Relaxed surfaces of ZrPa3Lu20HfAl15C32 (Cm)

Miller indices refer to the conventional cell with roughly a = 12.1 Å, b = 13.9 Å, c = 11.9 Å, beta = 99.7°. A slab's termination, or an adsorbate's site, needn't be the most stable one. Unless it was free, the lattice is the bulk crystal's, which may come from another functional.

A (001) slab with C added as an adsorbate (15 Al, 33 C, 1 Hf, 20 Lu, 3 Pa and 1 Zr atoms), relaxed in RPBE with the first 48 atoms held:
73
Lattice="9.3054 0 0 -1.3478 9.2072 0 0 0 25.6918" pbc="T T F"
Al 7.306 0.377 6.532
Al 1.317 1.524 6.533
Al 4.64 2.68 6.53
Al 7.969 3.823 6.539
Al 1.98 4.979 6.53
Al 5.308 6.142 6.536
Al -0.686 7.283 6.532
Al 2.629 8.439 6.539
C 3.312 1.149 6.946
C 6.635 2.292 6.917
C 0.657 3.443 6.946
C 3.975 4.6 6.913
C 7.3 5.748 6.942
C 1.307 6.897 6.917
C 4.63 8.056 6.942
C 7.95 9.198 6.921
Lu 5.317 0.749 8.805
Lu 8.655 1.911 8.804
Lu 2.626 3.038 8.802
Lu 5.986 4.235 8.767
Lu -0.029 5.37 8.805
Lu 3.323 6.536 8.767
Lu 6.636 7.679 8.836
Lu 0.638 8.84 8.804
C 7.331 0.403 10.149
C 1.291 1.494 10.13
C 4.67 2.712 10.136
C 7.936 3.789 10.099
C 2.007 5.014 10.136
C 5.272 6.1 10.097
C -0.663 7.312 10.149
C 2.6 8.401 10.099
Zr 0.022 0.026 11.585
Lu 3.301 1.151 11.592
Pa 6.669 2.3 11.578
Lu 0.661 3.433 11.592
Pa 3.981 4.607 11.58
Lu 7.31 5.792 11.585
Pa 1.31 6.932 11.578
Lu 4.672 8.072 11.585
C 8.625 1.877 13.02
C 0.608 8.806 13.02
C 5.343 0.798 13.065
C 2.686 3.107 13.073
C 5.942 4.174 13.05
C 0.016 5.402 13.065
C 3.269 6.484 13.05
C 6.643 7.686 13.075
Lu 1.327 1.549 14.319
Lu 7.976 3.854 14.344
Lu 1.957 4.956 14.331
Lu -0.704 7.302 14.338
Lu 2.635 8.465 14.337
Lu 7.325 0.383 14.363
Lu 4.644 2.673 14.372
Lu 5.35 6.203 14.391
C 4.726 7.814 16.123
C 0.037 0.032 16.215
C 0.665 3.456 16.247
C 7.354 5.714 16.21
C 3.295 1.187 16.261
C 6.652 2.359 16.264
C 3.988 4.572 16.322
C 1.303 6.929 16.304
Al 8.638 1.956 16.632
Al 2.624 3.075 16.635
Al 5.992 4.236 16.62
Al 0.019 5.352 16.625
Al 3.203 6.38 16.608
Al 0.67 8.851 16.632
Al 5.198 1.1 16.904
Hf 6.792 7.652 17.091
C 4.799 8.592 17.278

A (001) slab with C added as an adsorbate (15 Al, 33 C, 1 Hf, 20 Lu, 3 Pa and 1 Zr atoms), relaxed in RPBE with the first 48 atoms held:
73
Lattice="9.3054 0 0 -1.3478 9.2072 0 0 0 25.6918" pbc="T T F"
Al 7.306 0.377 6.532
Al 1.317 1.524 6.533
Al 4.64 2.68 6.53
Al 7.969 3.823 6.539
Al 1.98 4.979 6.53
Al 5.308 6.142 6.536
Al -0.686 7.283 6.532
Al 2.629 8.439 6.539
C 3.312 1.149 6.946
C 6.635 2.292 6.917
C 0.657 3.443 6.946
C 3.975 4.6 6.913
C 7.3 5.748 6.942
C 1.307 6.897 6.917
C 4.63 8.056 6.942
C 7.95 9.198 6.921
Lu 5.317 0.749 8.805
Lu 8.655 1.911 8.804
Lu 2.626 3.038 8.802
Lu 5.986 4.235 8.767
Lu -0.029 5.37 8.805
Lu 3.323 6.536 8.767
Lu 6.636 7.679 8.836
Lu 0.638 8.84 8.804
C 7.331 0.403 10.149
C 1.291 1.494 10.13
C 4.67 2.712 10.136
C 7.936 3.789 10.099
C 2.007 5.014 10.136
C 5.272 6.1 10.097
C -0.663 7.312 10.149
C 2.6 8.401 10.099
Zr 0.022 0.026 11.585
Lu 3.301 1.151 11.592
Pa 6.669 2.3 11.578
Lu 0.661 3.433 11.592
Pa 3.981 4.607 11.58
Lu 7.31 5.792 11.585
Pa 1.31 6.932 11.578
Lu 4.672 8.072 11.585
C 8.625 1.877 13.02
C 0.608 8.806 13.02
C 5.343 0.798 13.065
C 2.686 3.107 13.073
C 5.942 4.174 13.05
C 0.016 5.402 13.065
C 3.269 6.484 13.05
C 6.643 7.686 13.075
Lu 1.343 1.549 14.338
Lu 7.334 0.36 14.357
Lu 4.662 2.702 14.41
Lu 7.984 3.846 14.375
Lu 1.939 4.98 14.409
Lu 5.34 6.169 14.384
Lu -0.704 7.3 14.379
Lu 2.652 8.462 14.354
C 7.254 5.794 15.92
C 3.332 1.143 16.245
C 0.672 3.429 16.236
C 4.607 8.044 16.241
C 6.668 2.277 16.269
C 3.999 4.589 16.336
C 1.3 6.882 16.314
C -1.319 9.204 16.266
Al 5.318 0.766 16.635
Al 8.657 1.914 16.648
Al 0.683 8.815 16.648
Al 2.662 3.053 16.657
Al 3.286 6.495 16.658
Al 5.971 4.144 16.815
Al 0.057 5.305 16.835
Hf 6.619 7.673 17.074
C 7.381 5.616 17.391

A (001) slab (15 Al, 32 C, 1 Hf, 20 Lu, 3 Pa and 1 Zr atoms), relaxed in RPBE with the first 48 atoms held:
72
Lattice="9.3054 0 0 -1.3478 9.2072 0 0 0 25.6918" pbc="T T F"
Al 7.306 0.377 6.532
Al 1.317 1.524 6.533
Al 4.64 2.68 6.53
Al 7.969 3.823 6.539
Al 1.98 4.979 6.53
Al 5.308 6.142 6.536
Al -0.686 7.283 6.532
Al 2.629 8.439 6.539
C 3.312 1.149 6.946
C 6.635 2.292 6.917
C 0.657 3.443 6.946
C 3.975 4.6 6.913
C 7.3 5.748 6.942
C 1.307 6.897 6.917
C 4.63 8.056 6.942
C 7.95 9.198 6.921
Lu 5.317 0.749 8.805
Lu 8.655 1.911 8.804
Lu 2.626 3.038 8.802
Lu 5.986 4.235 8.767
Lu -0.029 5.37 8.805
Lu 3.323 6.536 8.767
Lu 6.636 7.679 8.836
Lu 0.638 8.84 8.804
C 7.331 0.403 10.149
C 1.291 1.494 10.13
C 4.67 2.712 10.136
C 7.936 3.789 10.099
C 2.007 5.014 10.136
C 5.272 6.1 10.097
C -0.663 7.312 10.149
C 2.6 8.401 10.099
Zr 0.022 0.026 11.585
Lu 3.301 1.151 11.592
Pa 6.669 2.3 11.578
Lu 0.661 3.433 11.592
Pa 3.981 4.607 11.58
Lu 7.31 5.792 11.585
Pa 1.31 6.932 11.578
Lu 4.672 8.072 11.585
C 8.625 1.877 13.02
C 0.608 8.806 13.02
C 5.343 0.798 13.065
C 2.686 3.107 13.073
C 5.942 4.174 13.05
C 0.016 5.402 13.065
C 3.269 6.484 13.05
C 6.643 7.686 13.075
Lu 7.326 0.356 14.344
Lu 1.335 1.544 14.319
Lu 7.996 3.834 14.34
Lu 5.338 6.173 14.348
Lu -0.706 7.299 14.345
Lu 2.638 8.464 14.339
Lu 4.636 2.671 14.373
Lu 1.973 4.974 14.374
C 3.32 1.146 16.248
C 0.653 3.45 16.248
C 4.647 8.05 16.248
C 0 -0.001 16.269
C 6.646 2.298 16.283
C 3.976 4.597 16.291
C 7.296 5.761 16.25
C 1.316 6.909 16.285
Al 5.312 0.783 16.623
Al 8.632 1.937 16.628
Al 2.645 3.06 16.636
Al 5.956 4.204 16.628
Al 0.008 5.37 16.624
Al 3.302 6.501 16.627
Al 0.669 8.82 16.628
Hf 6.633 7.672 17.063
